Relaxed crystal structures

Li2Ga3SbO8 (R-3m), relaxed in r2SCAN:
{"group": "R-3m", "cell": {"a": 5.877, "c": 14.786}, "sites": [["Li", "6c", 0, 0, 0.3681], ["Ga", "9d", 0.5, 0, 0.5], ["Sb", "3a", 0, 0, 0], ["O", "6c", 0, 0, 0.2325], ["O", "18h", 0.1525, 0.8475, 0.0848]]}

Li2Ga3SbO8 (P4332), relaxed in r2SCAN:
{"group": "P4_332", "cell": {"a": 8.383}, "sites": [["Li", "8c", -0.001, -0.001, -0.001], ["Sb", "4b", 0.625, 0.625, 0.625], ["Ga", "12d", 0.125, 0.3838, 0.8662], ["O", "8c", 0.3857, 0.3857, 0.3857], ["O", "24e", 0.1121, 0.1126, 0.386]]}

NaGaSiO4 (Pna21), relaxed in r2SCAN:
{"group": "Pna2_1", "cell": {"a": 10.394, "b": 5.123, "c": 6.986}, "sites": [["Na", "4a", 0.151, 0.3253, 0.5], ["Ga", "4a", 0.4089, 0.333, 0.2514], ["Si", "4a", 0.1548, 0.3341, 0.0019], ["O", "4a", 0.3059, 0.2675, 0.0444], ["O", "4a", 0.0734, 0.255, 0.1923], ["O", "4a", 0.1399, 0.6462, 0.9618], ["O", "4a", 0.1102, 0.1782, 0.8101]]}
